Relaxed structures from a DFT study of Ta(CH3)3Cl adsorbed on Al-terminated Al3Ta(110)

They can include metastable forms and reference structures, such as a clean host or a free molecule. Learned potentials proposed many of the starting structures, and made any amorphous part.

A slab (Al66C3ClH9Ta19), relaxed in rev-vdW-DF2 with the first 48 atoms held:
98
Lattice="10.8783 0 0 -2.7196 12.8247 0 0 0 25" pbc="T T F"
Al 1.36 2.138 6
Al 4.079 2.138 6
Al 6.799 2.138 6
Al 9.518 2.138 6
Al -1.36 6.412 6
Al 1.36 6.412 6
Al 4.079 6.412 6
Al 6.799 6.412 6
Al -1.36 10.687 6
Al 1.36 10.687 6
Al 4.079 10.687 6
Al 6.799 10.687 6
Al 0 0 7.36
Ta 2.72 0 7.36
Al 5.439 0 7.36
Ta 8.159 0 7.36
Ta 0 4.275 7.36
Al 2.72 4.275 7.36
Ta 5.439 4.275 7.36
Al 8.159 4.275 7.36
Al 0 8.55 7.36
Ta 2.72 8.55 7.36
Al 5.439 8.55 7.36
Ta 8.159 8.55 7.36
Al 1.36 2.138 8.72
Al 4.079 2.138 8.72
Al 6.799 2.138 8.72
Al 9.518 2.138 8.72
Al -1.36 6.412 8.72
Al 1.36 6.412 8.72
Al 4.079 6.412 8.72
Al 6.799 6.412 8.72
Al -1.36 10.687 8.72
Al 1.36 10.687 8.72
Al 4.079 10.687 8.72
Al 6.799 10.687 8.72
Ta 0 0 10.079
Al 2.72 0 10.079
Ta 5.439 0 10.079
Al 8.159 0 10.079
Al 0 4.275 10.079
Ta 2.72 4.275 10.079
Al 5.439 4.275 10.079
Ta 8.159 4.275 10.079
Ta 0 8.55 10.079
Al 2.72 8.55 10.079
Ta 5.439 8.55 10.079
Al 8.159 8.55 10.079
Al 1.358 2.144 11.383
Al 4.083 2.144 11.392
Al 6.802 2.139 11.438
Al 9.514 2.138 11.428
Al 1.36 6.412 11.415
Al 4.083 6.419 11.418
Al 6.801 6.412 11.421
Al 9.518 6.406 11.419
Al -1.363 10.68 11.391
Al 1.359 10.682 11.388
Al 4.081 10.686 11.415
Al 6.795 10.687 11.442
Ta 2.717 -0.001 12.775
Ta 0.002 4.25 12.79
Ta 5.446 4.255 12.8
Ta 2.718 8.572 12.785
Ta 8.158 8.568 12.803
Ta 5.434 12.822 12.796
Al -2.708 12.823 12.939
Al 2.704 12.822 12.941
Al 2.723 4.303 12.986
Al 8.162 4.253 13.04
Al 0.001 8.524 12.988
Al 5.442 8.586 13.062
Al 1.402 2.161 13.991
Al 4.057 2.158 14.009
Al -1.338 10.67 14.005
Al 1.328 10.671 14.007
Al -1.358 6.413 14.062
Al 1.362 6.413 14.056
Al 4.082 6.414 14.058
Al 6.797 6.415 14.065
Al 4.039 10.669 14.12
Al 6.8 2.142 14.204
Al 9.554 2.149 14.161
Al 6.807 10.719 14.211
Ta 8.216 0.094 15.456
C 9.938 1.36 16.323
C 6.687 1.697 16.339
C 6.953 11.229 16.331
H 0.043 0.864 16.359
H 10.126 2.451 16.37
H 6.666 2.801 16.427
Cl 3.718 11.426 16.435
H 6.878 10.13 16.456
H 7.996 11.516 16.534
H 5.677 1.319 16.559
H 7.318 1.402 17.209
H 6.346 11.583 17.195
H 9.45 1.163 17.305

A slab (Al66C3ClH9Ta19), relaxed in rev-vdW-DF2 with the first 48 atoms held:
98
Lattice="10.8783 0 0 -2.7196 12.8247 0 0 0 25" pbc="T T F"
Al 1.36 2.138 6
Al 4.079 2.138 6
Al 6.799 2.138 6
Al 9.518 2.138 6
Al -1.36 6.412 6
Al 1.36 6.412 6
Al 4.079 6.412 6
Al 6.799 6.412 6
Al -1.36 10.687 6
Al 1.36 10.687 6
Al 4.079 10.687 6
Al 6.799 10.687 6
Al 0 0 7.36
Ta 2.72 0 7.36
Al 5.439 0 7.36
Ta 8.159 0 7.36
Ta 0 4.275 7.36
Al 2.72 4.275 7.36
Ta 5.439 4.275 7.36
Al 8.159 4.275 7.36
Al 0 8.55 7.36
Ta 2.72 8.55 7.36
Al 5.439 8.55 7.36
Ta 8.159 8.55 7.36
Al 1.36 2.138 8.72
Al 4.079 2.138 8.72
Al 6.799 2.138 8.72
Al 9.518 2.138 8.72
Al -1.36 6.412 8.72
Al 1.36 6.412 8.72
Al 4.079 6.412 8.72
Al 6.799 6.412 8.72
Al -1.36 10.687 8.72
Al 1.36 10.687 8.72
Al 4.079 10.687 8.72
Al 6.799 10.687 8.72
Ta 0 0 10.079
Al 2.72 0 10.079
Ta 5.439 0 10.079
Al 8.159 0 10.079
Al 0 4.275 10.079
Ta 2.72 4.275 10.079
Al 5.439 4.275 10.079
Ta 8.159 4.275 10.079
Ta 0 8.55 10.079
Al 2.72 8.55 10.079
Ta 5.439 8.55 10.079
Al 8.159 8.55 10.079
Al 1.36 2.132 11.428
Al 4.074 2.137 11.398
Al 6.794 2.13 11.412
Al 9.518 2.136 11.392
Al -1.36 6.416 11.384
Al 1.36 6.417 11.428
Al 4.076 6.413 11.402
Al 6.796 6.419 11.414
Al -1.356 10.693 11.418
Al 1.368 10.683 11.416
Al 4.088 10.688 11.412
Al 6.803 10.686 11.415
Ta 2.74 0.015 12.789
Ta 8.174 0.005 12.788
Ta 0.016 4.276 12.817
Ta 5.433 4.274 12.777
Ta 2.74 8.532 12.784
Ta 8.173 8.547 12.792
Al 8.137 4.27 12.943
Al 0.005 0.006 12.98
Al 0.005 8.547 12.985
Al 5.463 8.566 12.993
Al 2.745 12.802 12.995
Al 2.74 4.271 13.059
Al 4.143 2.1 14.015
Al 9.486 2.175 14.011
Al 4.134 6.443 14.024
Al 9.483 6.375 13.996
Al 6.809 2.143 14.056
Al 6.806 6.405 14.056
Al -1.339 10.697 14.068
Al 1.372 10.684 14.061
Al 4.087 10.675 14.054
Al 6.815 10.691 14.062
Al 1.398 2.029 14.197
Al 1.402 6.521 14.19
Ta 0.576 4.289 15.532
H 0.315 1.087 16.233
H 3.304 3.521 16.243
C 0.957 1.984 16.289
C 0.807 6.587 16.276
H -0.061 7.262 16.337
H 1.721 7.197 16.405
C 2.593 4.322 16.499
H 3.153 5.272 16.471
H 1.957 1.677 16.634
Cl 9.446 4.328 16.82
H 0.509 2.557 17.124
H 0.77 5.978 17.199
H 2.316 4.158 17.563
